Relaxed crystal structures

HfZr9In2 (Amm2), relaxed in r2SCAN:
{"group": "Amm2", "cell": {"a": 10.353, "b": 9.608, "c": 5.529}, "sites": [["Hf", "2a", 0, 0, 0], ["Zr", "4d", 0, 0.3386, -0.013], ["Zr", "2b", 0.5, 0, 0.0022], ["Zr", "4e", 0.5, 0.3383, -0.0134], ["In", "4c", 0.2494, 0, 0.3259], ["Zr", "8f", 0.2489, 0.3342, 0.3279]]}
